Relaxed point defects in Si10AlPC12 (P3)

Each is one defect in a periodic cell, named by the atoms that it adds and removes. Nearby atoms may have rearranged, and its site needn't be the most stable one. Unless it was free, the lattice is the bulk crystal's, which may come from another functional.

One P vacancy (Al4C48P3Si40, charge -4, atomic moments summing to 0.5 μB), loosely relaxed in r2SCAN:
95
Lattice="0 0 10.0718 10.6804 0 0 5.3402 9.2495 0" pbc="T T T"
Si 2.684 4.602 -0.001
Si 8.019 4.623 0.007
Al 13.346 7.69 0.009
C 8.012 1.539 1.817
C 5.344 6.164 1.818
C 10.682 6.164 1.819
C 5.337 0.001 1.885
C 2.676 4.621 1.897
C 8.016 4.625 1.894
C 16.016 9.248 1.886
C 5.339 3.09 1.969
C 10.682 3.074 1.971
C 8.018 7.714 1.963
C 13.346 7.702 1.97
C 2.668 1.548 2.086
Si 3.529 0.042 2.511
Si 0.935 1.541 2.517
Si 6.201 1.551 2.501
Si 3.548 3.037 2.522
Si 8.923 3.087 2.508
Si 6.228 4.602 2.507
Si 11.576 4.595 2.508
Si 8.881 6.188 2.504
Si 14.226 6.168 2.509
Si 6.253 7.73 2.5
Si 11.575 7.727 2.503
Si 14.248 9.229 2.503
C 8.885 0.011 4.402
C 6.232 1.537 4.409
C 11.54 1.535 4.44
C 3.569 3.113 4.443
C 8.881 3.078 4.412
C 6.239 4.648 4.407
C 11.575 4.629 4.416
C 3.577 6.169 4.41
C 8.916 6.152 4.406
C 6.223 7.71 4.408
C 11.563 7.692 4.404
C 8.919 9.229 4.434
Si 10.667 0.011 5.038
Si 2.671 1.54 5.006
Si 7.999 1.54 5.033
Si 5.334 3.099 5.043
Si 10.675 3.068 5.048
Si 2.687 4.627 5.044
Si 8.012 4.627 5.036
Si 5.35 6.177 5.034
Si 10.685 6.159 5.032
Si 8.025 7.71 5.044
Si 13.348 7.709 5.033
Si 10.674 9.237 5.038
C 2.679 1.53 6.876
C 8.002 1.543 6.903
C 5.346 3.099 6.929
C 10.668 3.083 6.945
C 8.008 4.625 6.925
C 13.358 4.644 6.911
C 5.347 6.175 6.903
C 10.68 6.162 6.903
C 8.017 7.699 6.932
C 13.351 7.709 6.946
C 10.693 9.235 6.899
C 15.999 9.246 6.897
Si 1.765 0.025 7.606
Si 7.109 0.023 7.57
Si 4.441 1.526 7.598
Si 9.775 1.518 7.556
Si 1.821 3.058 7.555
Si 7.126 3.072 7.573
Si 4.454 4.645 7.553
Si 9.791 4.64 7.567
Si 7.111 6.171 7.572
Si 12.444 6.152 7.562
Si 4.477 7.705 7.573
Si 9.808 7.709 7.555
C 12.5 3.21 9.344
C 9.68 1.44 9.441
C 4.541 1.486 9.351
C 4.448 4.757 9.44
C 12.353 6.096 9.449
C 9.921 7.664 9.442
C 6.998 9.244 9.356
C 7.135 0.095 9.455
C 7.266 3.047 9.453
C 9.775 4.751 9.452
C 7.032 6.071 9.454
C 4.524 7.626 9.456
Si 5.315 0.062 10.045
P 8.01 1.531 10.035
P 5.343 6.167 10.035
P 10.675 6.174 10.037
Si 5.389 9.228 10.043
Al 5.305 3.04 10.059
Al 10.731 3.03 10.071
Al 7.993 7.803 10.051

One interstitial C atom (Al4C49P4Si40, charge +2), loosely relaxed in r2SCAN:
97
Lattice="0 0 10.0718 10.6804 0 0 5.3402 9.2495 0" pbc="T T T"
C 8.332 8.251 1.541
C 8.04 1.542 1.805
C 2.674 1.65 1.806
C 5.274 6.129 1.809
C 10.673 6.177 1.815
C 0.008 0.001 1.885
C 5.44 0.06 1.878
C 8.009 4.544 1.878
C 13.336 4.651 1.874
C 5.345 3.092 1.952
C 10.691 3.084 1.952
C 13.345 7.717 1.952
C 7.748 7.267 2.095
Si 3.747 0.309 2.542
Si 6.282 1.601 2.516
Si 11.566 1.565 2.523
Si 8.938 3.046 2.513
Si 3.583 3.167 2.514
Si 6.222 4.597 2.518
Si 11.583 4.6 2.513
Si 14.177 6.177 2.515
Si 11.592 7.735 2.524
Si 14.223 9.24 2.512
Si 8.966 5.938 2.582
Si 5.991 7.667 2.585
C 3.576 0.041 4.381
C 8.902 0.021 4.404
C 0.904 1.549 4.41
C 6.255 1.558 4.406
C 3.557 3.104 4.404
C 8.9 3.084 4.407
C 6.238 4.648 4.41
C 11.576 4.645 4.405
C 3.569 6.173 4.407
C 8.92 6.159 4.425
C 6.209 7.712 4.429
C 11.564 7.718 4.411
Si 5.367 0.021 5.03
Si 10.671 0.031 5.037
Si 2.671 1.576 5.026
Si 8.021 1.553 5.033
Si 5.345 3.096 5.036
Si 10.686 3.097 5.038
Si 8.008 4.613 5.043
Si 13.353 4.641 5.035
Si 5.331 6.157 5.042
Si 10.708 6.176 5.034
Si 8.019 7.727 5.012
Si 13.356 7.72 5.036
C 5.355 0.024 6.908
C 10.678 0.014 6.913
C 2.681 1.567 6.885
C 8.021 1.556 6.894
C 5.347 3.096 6.947
C 10.686 3.097 6.948
C 8.017 4.629 6.92
C 13.357 4.643 6.916
C 5.339 6.175 6.9
C 10.692 6.174 6.891
C 13.358 7.721 6.947
C 8.019 7.727 6.954
Si 7.137 0.041 7.543
Si 1.768 0.072 7.511
Si 4.439 1.545 7.542
Si 9.775 1.545 7.549
Si 1.807 3.097 7.541
Si 7.147 3.076 7.548
Si 4.449 4.655 7.549
Si 9.798 4.66 7.545
Si 7.094 6.141 7.528
Si 12.452 6.166 7.548
Si 4.475 7.71 7.546
Si 9.856 7.716 7.512
C 7.119 0.15 9.427
C 1.741 0.192 9.412
C 4.352 1.469 9.435
C 9.694 1.471 9.437
C 7.253 3.043 9.434
C 1.913 3.063 9.426
C 4.435 4.768 9.434
C 9.776 4.769 9.435
C 7.017 6.084 9.449
C 12.361 6.097 9.439
C 4.582 7.672 9.435
C 9.971 7.678 9.414
Al 8.029 7.749 9.686
P 2.68 1.589 10.024
P 8.023 1.554 10.032
P 5.323 6.176 10.035
P 10.69 6.168 10.031
Si 5.376 0.033 10.061
Si 10.673 0.013 10.066
Al 5.349 3.097 10.056
Al 10.69 3.093 10.058
Si 8.024 4.616 10.067
Si 13.356 4.646 10.066
Al 13.351 7.722 10.057

One interstitial C atom (Al4C49P4Si40, charge +4), loosely relaxed in r2SCAN:
97
Lattice="0 0 10.0718 10.6804 0 0 5.3402 9.2495 0" pbc="T T T"
Al 10.694 3.1 0.013
Si 7.978 4.689 0.036
Si 13.328 4.664 0.021
Al 7.991 7.687 0.005
Si 5.383 9.246 0.032
P 8.222 1.533 0.064
P 2.522 1.587 0.057
Al 5.196 3.273 0.129
Si 10.583 9.075 0.098
C 8.047 1.541 1.839
C 2.681 1.551 1.829
C 5.329 6.174 1.811
C 10.666 6.153 1.812
C 0.015 0 1.892
C 7.989 4.604 1.88
C 13.345 4.637 1.888
C 13.333 7.732 1.931
C 10.665 9.235 1.911
C 5.329 3.09 1.998
C 10.688 3.085 1.956
C 8.002 7.701 1.953
Si 6.219 1.547 2.507
Si 11.532 1.555 2.537
Si 3.556 3.115 2.546
Si 8.936 3.106 2.533
Si 6.22 4.628 2.536
Si 11.566 4.609 2.526
Si 8.879 6.178 2.516
Si 14.219 6.184 2.512
Si 6.245 7.712 2.525
Si 11.579 7.693 2.525
Si 8.878 9.214 2.533
Si 14.261 9.217 2.53
C 3.553 0.009 4.41
C 8.91 0.001 4.409
C 0.904 1.537 4.418
C 6.244 1.534 4.395
C 3.542 3.083 4.415
C 8.897 3.085 4.411
C 6.232 4.646 4.408
C 11.57 4.636 4.408
C 3.565 6.166 4.404
C 8.905 6.158 4.406
C 6.22 7.703 4.408
C 11.563 7.691 4.404
Si 2.675 1.543 5.02
Si 8.027 1.538 4.986
Si 5.338 3.097 4.989
Si 10.69 3.089 5.029
Si 8.01 4.629 5.014
Si 13.342 4.632 5.024
Si 5.338 6.175 5.019
Si 10.677 6.157 5.02
Si 8.002 7.703 5.025
Si 13.352 7.703 5.017
Si 5.352 9.244 5.026
Si 10.679 9.235 4.985
C 0.017 0.002 6.918
C 2.689 1.543 6.908
C 8.032 1.537 6.873
C 5.344 3.1 6.912
C 10.691 3.083 6.949
C 8.014 4.627 6.921
C 13.349 4.628 6.913
C 5.34 6.172 6.887
C 10.675 6.158 6.89
C 8.009 7.705 6.946
C 10.686 9.229 6.885
C 13.359 7.697 6.964
Si 7.127 0.014 7.408
Si 4.467 1.529 7.417
Si 7.145 3.07 7.407
Si 1.796 0.026 7.527
Si 9.802 1.527 7.515
Si 1.812 3.077 7.522
Si 9.792 4.64 7.53
Si 4.44 4.669 7.517
Si 12.426 6.141 7.534
Si 7.091 6.156 7.529
Si 4.491 7.704 7.532
Si 9.803 7.676 7.519
C 6.191 1.604 9.349
C 1.827 0.149 9.432
C 6.986 0.355 9.416
C 4.709 1.459 9.356
C 9.774 1.457 9.423
C 7.115 2.806 9.401
C 1.94 3.053 9.43
C 9.725 4.71 9.427
C 4.387 4.818 9.411
C 6.982 6.074 9.425
C 12.31 6.087 9.429
C 9.877 7.6 9.417
C 4.577 7.7 9.429
P 10.642 6.128 10.055
P 5.319 6.199 10.051
Al 13.358 7.646 10.069

One interstitial C atom (Al4C49P4Si40, charge -2), loosely relaxed in r2SCAN:
97
Lattice="0 0 10.0718 10.6804 0 0 5.3402 9.2495 0" pbc="T T T"
Si 0.031 0.011 0.002
P 5.323 6.222 0.02
Si 13.313 4.653 0.051
C 2.686 1.521 1.804
C 8.044 1.506 1.799
C 10.679 6.142 1.816
C 5.357 6.186 1.844
C 5.347 3.071 1.852
C 8.022 4.603 1.877
C 13.332 4.62 1.912
C 5.363 9.24 1.891
C 10.692 9.207 1.862
C 10.69 3.066 1.954
C 8.021 7.692 1.953
C 13.361 7.687 1.95
Si 6.234 1.522 2.422
Si 0.895 1.54 2.512
Si 3.591 3.081 2.462
Si 8.921 3.066 2.505
Si 6.229 4.588 2.464
Si 11.565 4.588 2.527
Si 8.885 6.154 2.51
Si 14.234 6.163 2.517
Si 6.265 7.711 2.53
Si 11.594 7.692 2.509
Si 8.919 9.214 2.503
Si 14.257 9.208 2.513
C 6.287 1.456 4.286
C 0.92 1.523 4.407
C 3.557 3.07 4.356
C 8.9 3.053 4.406
C 6.23 4.622 4.363
C 11.574 4.613 4.414
C 3.577 6.147 4.406
C 8.91 6.136 4.405
C 6.239 7.688 4.416
C 11.572 7.666 4.405
C 8.917 9.242 4.405
C 14.267 9.229 4.407
Si 5.384 2.997 4.877
Si 2.705 1.539 5.024
Si 8.019 1.51 5.03
Si 10.691 3.062 5.043
Si 2.687 4.612 5.026
Si 7.997 4.592 5.028
Si 5.343 6.145 5.025
Si 10.681 6.138 5.029
Si 8.023 7.688 5.042
Si 13.363 7.687 5.039
Si 5.365 9.236 5.033
Si 10.702 9.227 5.028
C 5.594 2.617 6.582
C 0.049 0.011 6.911
C 2.707 1.547 6.891
C 8.092 1.486 6.901
C 7.987 4.591 6.909
C 13.306 4.671 6.907
C 10.651 6.127 6.89
C 5.322 6.238 6.886
C 10.69 9.139 6.921
C 10.705 3.068 6.955
C 8.009 7.678 6.955
C 13.36 7.695 6.952
Si 1.815 0.02 7.542
Si 7.133 0.005 7.541
Si 4.493 1.499 7.522
Si 9.815 1.506 7.545
Si 7.114 3.016 7.535
Si 9.773 4.613 7.542
Si 12.397 6.159 7.54
Si 9.807 7.642 7.544
Si 4.492 7.746 7.543
Si 1.851 3.079 7.556
Si 7.067 6.109 7.559
Si 4.313 4.891 7.693
C 5.187 3.429 7.758
C 1.775 0.117 9.432
C 7.12 0.109 9.436
C 4.351 1.352 9.438
C 9.731 1.442 9.433
C 1.941 3.031 9.448
C 7.334 2.978 9.447
C 9.772 4.732 9.433
C 12.322 6.083 9.437
C 9.905 7.62 9.434
C 4.594 7.708 9.44
C 6.997 6.057 9.453
C 4.324 4.936 9.572
Al 5.323 3.122 9.772
P 2.712 1.509 10.03
P 8.055 1.518 10.039
P 10.66 6.145 10.035
Al 10.699 3.068 10.056
Si 8.01 4.58 10.065
Al 8.01 7.687 10.056
Al 13.361 7.692 10.053
Si 10.688 9.206 10.063

One interstitial C atom (Al4C49P4Si40, charge -4), loosely relaxed in r2SCAN:
97
Lattice="0 0 10.0718 10.6804 0 0 5.3402 9.2495 0" pbc="T T T"
Si 5.382 0.01 0.003
Al 5.341 3.079 0
Si 2.666 4.619 0.016
Si 8.003 4.629 0.019
Al 13.359 7.707 0
C 2.671 1.546 1.8
C 8.015 1.545 1.827
C 5.323 6.135 1.781
C 10.683 6.173 1.829
C 5.381 0.004 1.853
C 10.679 0.007 1.859
C 10.658 3.123 1.912
C 2.669 4.623 1.898
C 8.004 4.63 1.898
C 8.013 7.707 1.897
C 5.336 3.077 1.963
C 13.359 7.707 1.962
Si 6.217 1.546 2.524
Si 11.536 1.586 2.484
Si 3.565 3.074 2.548
Si 8.918 3.106 2.519
Si 6.218 4.605 2.524
Si 11.559 4.612 2.522
Si 8.871 6.199 2.529
Si 14.23 6.17 2.527
Si 6.231 7.687 2.456
Si 11.593 7.726 2.523
Si 8.93 9.226 2.475
Si 14.261 9.231 2.538
C 6.13 7.558 4.246
C 3.709 0.008 4.278
C 11.502 1.677 4.292
C 8.923 0.007 4.424
C 6.263 1.538 4.417
C 3.532 3.05 4.43
C 8.875 3.101 4.41
C 6.216 4.601 4.417
C 11.557 4.664 4.415
C 3.548 6.133 4.415
C 8.893 6.179 4.421
C 11.584 7.701 4.416
Si 5.356 0.001 5.01
Si 8.035 1.541 5.028
Si 5.322 3.057 5.039
Si 10.667 3.105 5.017
Si 2.657 4.599 5.032
Si 7.995 4.64 5.032
Si 5.327 6.146 5.004
Si 10.667 6.189 5.03
Si 13.372 7.702 5.038
Si 2.584 1.404 5.097
Si 7.938 7.799 5.064
Si 5.468 9.24 5.072
C 7.109 9.187 5.746
C 5.346 0 6.925
C 7.987 1.563 6.892
C 8.01 4.602 6.917
C 13.351 4.651 6.92
C 5.344 6.17 6.898
C 10.703 6.155 6.898
C 13.325 7.688 6.945
C 2.761 1.703 7.026
C 5.365 3.1 6.956
C 10.678 3.092 6.96
C 10.49 0.002 7.066
C 8.111 7.546 7.176
Si 1.791 0.029 7.487
Si 7.139 0.026 7.538
Si 7.143 3.078 7.537
Si 4.45 4.65 7.534
Si 9.784 4.663 7.541
Si 12.441 6.15 7.537
Si 9.729 1.522 7.58
Si 4.449 1.56 7.575
Si 1.824 3.106 7.577
Si 7.121 6.123 7.584
Si 9.84 7.666 7.586
Si 15.116 7.707 7.575
C 1.765 0.144 9.437
C 7.137 0.137 9.429
C 7.25 3.037 9.444
C 4.414 4.735 9.423
C 9.76 4.787 9.434
C 12.364 6.078 9.443
C 4.371 1.456 9.46
C 9.688 1.497 9.471
C 1.892 3.055 9.469
C 6.986 6.044 9.465
C 4.571 7.634 9.459
C 9.975 7.674 9.471
P 2.668 1.539 10.041
P 5.319 6.133 10.046
Al 8.017 7.704 9.989
Si 0.01 0.006 10.055
P 8.025 1.551 10.055
Al 10.672 3.116 10.054
P 10.691 6.182 10.058

One interstitial C atom (Al4C49P4Si40, charge +1, atomic moments summing to 0.5 μB), loosely relaxed in r2SCAN:
97
Lattice="0 0 10.0718 10.6804 0 0 5.3402 9.2495 0" pbc="T T T"
Si 0.009 0.007 0.003
Si 8.022 4.61 -0.001
C 8.368 8.254 1.575
C 8.048 1.532 1.805
C 2.678 1.692 1.806
C 5.266 6.128 1.816
C 10.663 6.176 1.805
C 5.437 0.08 1.884
C 8.006 4.499 1.877
C 13.331 4.667 1.875
C 5.36 9.243 1.894
C 5.344 3.096 1.954
C 10.691 3.082 1.952
C 13.338 7.722 1.953
C 7.736 7.235 2.103
Si 3.711 0.316 2.523
Si 6.283 1.603 2.513
Si 11.574 1.566 2.518
Si 8.938 3.033 2.51
Si 3.579 3.182 2.507
Si 6.223 4.598 2.513
Si 11.574 4.606 2.505
Si 8.926 5.936 2.538
Si 14.175 6.185 2.51
Si 11.573 7.744 2.514
Si 14.231 9.236 2.51
Si 6.037 7.657 2.601
C 3.569 0.047 4.377
C 8.899 0.024 4.406
C 0.904 1.548 4.411
C 6.254 1.563 4.405
C 3.555 3.107 4.402
C 8.899 3.082 4.407
C 11.574 4.645 4.399
C 6.233 4.653 4.409
C 8.914 6.156 4.406
C 14.243 6.176 4.407
C 11.558 7.719 4.405
C 6.191 7.717 4.452
Si 5.358 0.025 5.019
Si 10.669 0.028 5.044
Si 2.671 1.574 5.025
Si 8.019 1.554 5.034
Si 5.344 3.1 5.033
Si 10.684 3.095 5.032
Si 8.007 4.619 5.035
Si 13.351 4.643 5.031
Si 5.327 6.165 5.047
Si 10.697 6.174 5.02
Si 8.012 7.727 4.999
Si 13.351 7.723 5.032
C 5.355 0.024 6.899
C 10.679 0.018 6.92
C 2.681 1.567 6.886
C 8.022 1.555 6.896
C 5.346 3.097 6.947
C 10.687 3.097 6.945
C 8.016 4.632 6.918
C 13.357 4.641 6.914
C 5.339 6.175 6.906
C 10.693 6.17 6.879
C 8.024 7.727 6.941
C 13.356 7.722 6.945
Si 7.132 0.041 7.543
Si 1.777 0.063 7.521
Si 4.439 1.542 7.542
Si 1.808 3.096 7.542
Si 7.148 3.077 7.546
Si 9.797 4.66 7.542
Si 7.101 6.152 7.535
Si 12.451 6.166 7.544
Si 9.856 7.712 7.506
Si 9.778 1.544 7.554
Si 4.452 4.657 7.552
Si 4.476 7.712 7.551
C 7.117 0.149 9.427
C 1.756 0.18 9.416
C 4.353 1.469 9.434
C 9.701 1.468 9.441
C 7.255 3.037 9.43
C 1.914 3.062 9.424
C 4.438 4.765 9.437
C 9.777 4.768 9.431
C 12.365 6.094 9.432
C 4.582 7.672 9.44
C 9.987 7.672 9.383
C 7.024 6.089 9.454
Al 8.064 7.744 9.781
P 8.027 1.549 10.035
P 2.681 1.589 10.032
P 5.328 6.177 10.045
P 10.692 6.173 10.023
Si 5.368 0.025 10.068
Al 5.35 3.094 10.06
Al 10.691 3.094 10.059
Si 13.357 4.646 10.068
Al 13.35 7.721 10.059

One interstitial C atom (Al4C49P4Si40, charge +3, atomic moments summing to 0.6 μB), loosely relaxed in r2SCAN:
97
Lattice="0 0 10.0718 10.6804 0 0 5.3402 9.2495 0" pbc="T T T"
Si 0.054 0.007 0.023
P 2.636 1.582 0.034
Al 10.709 3.09 0.005
Si 7.965 4.658 0.033
Si 13.33 4.655 0.015
Al 7.993 7.688 0
P 8.184 1.533 0.054
Al 5.224 3.269 0.13
Si 10.597 9.085 0.094
C 8.037 1.542 1.835
C 2.684 1.551 1.835
C 5.331 6.174 1.812
C 10.668 6.154 1.812
C 0.015 0.003 1.888
C 7.991 4.61 1.885
C 13.348 4.635 1.887
C 13.336 7.729 1.935
C 10.667 9.239 1.908
C 5.33 3.089 1.999
C 10.688 3.084 1.954
C 8.005 7.703 1.952
Si 6.219 1.547 2.512
Si 11.547 1.556 2.527
Si 3.556 3.109 2.547
Si 8.934 3.105 2.529
Si 6.223 4.628 2.538
Si 11.567 4.607 2.521
Si 8.879 6.176 2.515
Si 14.219 6.185 2.511
Si 6.246 7.716 2.521
Si 11.58 7.695 2.523
Si 8.879 9.219 2.534
Si 14.261 9.22 2.526
C 3.556 0.008 4.411
C 8.91 0.002 4.407
C 0.902 1.538 4.411
C 6.244 1.534 4.398
C 3.544 3.084 4.417
C 8.897 3.084 4.409
C 6.232 4.645 4.411
C 11.571 4.634 4.407
C 3.567 6.166 4.403
C 8.907 6.159 4.404
C 6.221 7.704 4.407
C 11.563 7.692 4.403
Si 2.67 1.542 5.019
Si 8.025 1.539 4.995
Si 5.339 3.094 5.003
Si 10.689 3.086 5.029
Si 8.013 4.629 5.017
Si 13.345 4.632 5.025
Si 5.339 6.174 5.021
Si 10.678 6.157 5.02
Si 8.005 7.703 5.027
Si 13.352 7.703 5.021
Si 5.351 9.248 5.025
Si 10.681 9.236 4.997
C 0.015 0.002 6.918
C 2.679 1.542 6.891
C 8.029 1.537 6.871
C 5.341 3.096 6.922
C 10.691 3.082 6.949
C 8.015 4.625 6.913
C 13.35 4.628 6.913
C 5.339 6.173 6.889
C 10.676 6.157 6.891
C 8.009 7.704 6.946
C 10.685 9.23 6.888
C 13.357 7.701 6.958
Si 7.125 0.02 7.446
Si 4.451 1.522 7.443
Si 7.148 3.067 7.442
Si 1.798 0.027 7.532
Si 9.794 1.527 7.519
Si 1.817 3.073 7.53
Si 9.789 4.638 7.531
Si 4.443 4.664 7.519
Si 12.43 6.144 7.533
Si 7.095 6.151 7.53
Si 4.487 7.705 7.532
Si 9.806 7.68 7.52
C 6.133 1.619 9.312
C 1.836 0.154 9.433
C 6.982 0.34 9.396
C 4.588 1.442 9.355
C 9.753 1.457 9.426
C 7.139 2.851 9.39
C 1.948 3.045 9.433
C 9.725 4.706 9.428
C 4.396 4.812 9.415
C 6.985 6.073 9.427
C 12.315 6.089 9.429
C 9.883 7.602 9.42
C 4.575 7.702 9.431
P 5.322 6.201 10.049
P 10.643 6.124 10.052
Al 13.347 7.667 10.07

One interstitial C atom (Al4C49P4Si40, charge -1, atomic moments summing to 0.5 μB), loosely relaxed in r2SCAN:
97
Lattice="0 0 10.0718 10.6804 0 0 5.3402 9.2495 0" pbc="T T T"
Si 0.031 0.018 0.004
P 5.322 6.231 0.028
Si 13.304 4.659 0.058
C 2.69 1.521 1.799
C 8.038 1.51 1.794
C 10.677 6.143 1.816
C 5.345 3.075 1.855
C 8.017 4.602 1.878
C 13.333 4.617 1.917
C 5.358 6.187 1.85
C 13.363 7.687 1.946
C 5.363 9.242 1.889
C 10.694 9.213 1.861
C 10.691 3.066 1.951
C 8.02 7.691 1.952
Si 6.231 1.528 2.428
Si 0.896 1.541 2.507
Si 3.591 3.079 2.469
Si 8.923 3.068 2.499
Si 6.227 4.588 2.474
Si 11.565 4.587 2.526
Si 8.884 6.154 2.509
Si 14.233 6.162 2.517
Si 6.266 7.713 2.53
Si 11.597 7.69 2.5
Si 8.919 9.212 2.497
Si 14.257 9.208 2.504
C 6.282 1.465 4.305
C 0.921 1.519 4.403
C 3.561 3.06 4.372
C 8.902 3.051 4.401
C 6.23 4.611 4.384
C 11.576 4.609 4.414
C 3.578 6.144 4.408
C 8.91 6.131 4.406
C 6.239 7.686 4.415
C 11.575 7.658 4.395
C 8.919 9.233 4.399
C 14.268 9.226 4.398
Si 5.377 2.998 4.9
Si 2.7 1.525 5.017
Si 8.03 1.503 5.01
Si 10.694 3.059 5.036
Si 2.687 4.61 5.024
Si 8.004 4.59 5.025
Si 5.343 6.147 5.026
Si 10.682 6.133 5.024
Si 8.022 7.683 5.036
Si 13.364 7.684 5.032
Si 5.365 9.234 5.027
Si 10.706 9.209 5.007
C 5.556 2.647 6.672
C 0.046 0.01 6.906
C 2.711 1.532 6.888
C 8.097 1.475 6.881
C 7.988 4.582 6.915
C 13.3 4.663 6.909
C 10.652 6.123 6.886
C 5.334 6.25 6.889
C 13.363 7.687 6.949
C 10.7 9.118 6.898
C 10.708 3.065 6.951
C 8.013 7.674 6.951
Si 1.81 0.011 7.543
Si 4.482 1.4 7.526
Si 9.824 1.506 7.542
Si 7.19 2.98 7.547
Si 9.782 4.611 7.544
Si 12.391 6.155 7.544
Si 9.807 7.634 7.54
Si 4.495 7.754 7.548
Si 12.479 9.243 7.536
Si 1.847 3.071 7.556
Si 7.077 6.12 7.561
Si 4.287 4.955 7.697
C 5.169 3.48 7.757
C 1.776 0.121 9.43
C 7.119 0.111 9.427
C 4.359 1.372 9.421
C 9.724 1.449 9.429
C 1.942 3.035 9.445
C 7.322 2.987 9.436
C 9.769 4.738 9.433
C 12.316 6.085 9.438
C 9.906 7.63 9.43
C 4.597 7.716 9.442
C 6.995 6.061 9.453
C 4.312 4.956 9.575
Al 5.316 3.143 9.798
P 2.706 1.517 10.026
P 8.05 1.517 10.035
P 10.658 6.152 10.039
Al 10.696 3.073 10.056
Si 8.01 4.591 10.069
Al 8.01 7.69 10.058
Al 13.362 7.69 10.052
Si 10.694 9.212 10.062

One interstitial Al atom (Al5C48P4Si40, charge +2, atomic moments summing to 0.3 μB), loosely relaxed in r2SCAN:
97
Lattice="0 0 10.0718 10.6804 0 0 5.3402 9.2495 0" pbc="T T T"
Al 10.66 3.089 0.002
Si 8.036 4.636 0.012
Si 13.339 4.638 0.009
Al 13.371 7.691 0
Si 16.002 9.241 0.015
Al 4.467 1.563 1.255
C 2.657 1.536 1.837
C 8.054 1.54 1.82
C 5.325 6.16 1.815
C 10.668 6.168 1.818
C 8.005 4.61 1.891
C 13.323 4.667 1.886
C 7.979 7.658 1.949
C 5.349 9.247 1.894
C 10.675 9.242 1.897
C 5.332 3.079 1.952
C 10.692 3.081 1.961
C 13.341 7.722 1.961
Si 11.524 1.548 2.542
Si 8.932 3.095 2.523
Si 6.227 4.63 2.524
Si 11.549 4.616 2.517
Si 8.88 6.155 2.522
Si 14.216 6.194 2.522
Si 6.223 7.703 2.515
Si 11.584 7.689 2.535
Si 14.253 9.225 2.525
Si 6.37 1.557 2.609
Si 3.517 3.257 2.636
Si 8.834 9.079 2.626
C 8.898 0.009 4.414
C 0.892 1.534 4.42
C 6.245 1.538 4.449
C 8.888 3.076 4.413
C 6.222 4.627 4.409
C 11.562 4.637 4.41
C 3.558 6.164 4.412
C 8.9 6.155 4.412
C 6.212 7.697 4.409
C 11.553 7.705 4.417
C 3.54 3.089 4.464
C 8.889 9.247 4.458
Si 2.651 1.539 5.048
Si 10.674 3.086 5.039
Si 8.01 4.621 5.031
Si 5.329 6.166 5.028
Si 10.671 6.162 5.031
Si 13.348 7.708 5.037
Si 5.335 9.242 5.035
Si 10.681 9.237 5.05
Si 8.035 1.539 5.05
Si 5.342 3.095 5.059
Si 13.33 4.65 5.055
Si 7.99 7.681 5.058
C 2.667 1.54 6.915
C 8.02 1.539 6.905
C 10.674 3.083 6.949
C 8.011 4.626 6.915
C 13.341 4.634 6.929
C 5.338 6.168 6.893
C 10.678 6.164 6.896
C 13.35 7.705 6.947
C 10.682 9.247 6.937
C 16.016 9.247 6.917
C 5.345 3.091 6.976
C 8.003 7.696 6.96
Si 1.765 0.009 7.531
Si 7.139 0.017 7.537
Si 4.435 1.531 7.522
Si 1.787 3.085 7.532
Si 7.171 3.075 7.539
Si 9.788 4.649 7.549
Si 4.436 4.672 7.54
Si 4.471 7.697 7.548
Si 9.806 7.68 7.538
Si 9.778 1.525 7.556
Si 7.093 6.14 7.553
Si 12.434 6.161 7.555
C 1.735 0.104 9.423
C 7.14 0.12 9.424
C 4.343 1.459 9.438
C 9.691 1.454 9.448
C 7.299 3.042 9.426
C 1.883 3.056 9.424
C 4.413 4.798 9.431
C 9.777 4.753 9.439
C 7.013 6.07 9.443
C 12.356 6.089 9.444
C 9.912 7.626 9.431
C 4.578 7.666 9.438
P 2.546 1.541 9.938
Al 5.439 3.236 9.918
P 8.022 1.539 10.048
P 10.687 6.141 10.048
P 5.34 6.192 10.046
Si 10.762 9.136 9.979
Al 8.001 7.693 10.064
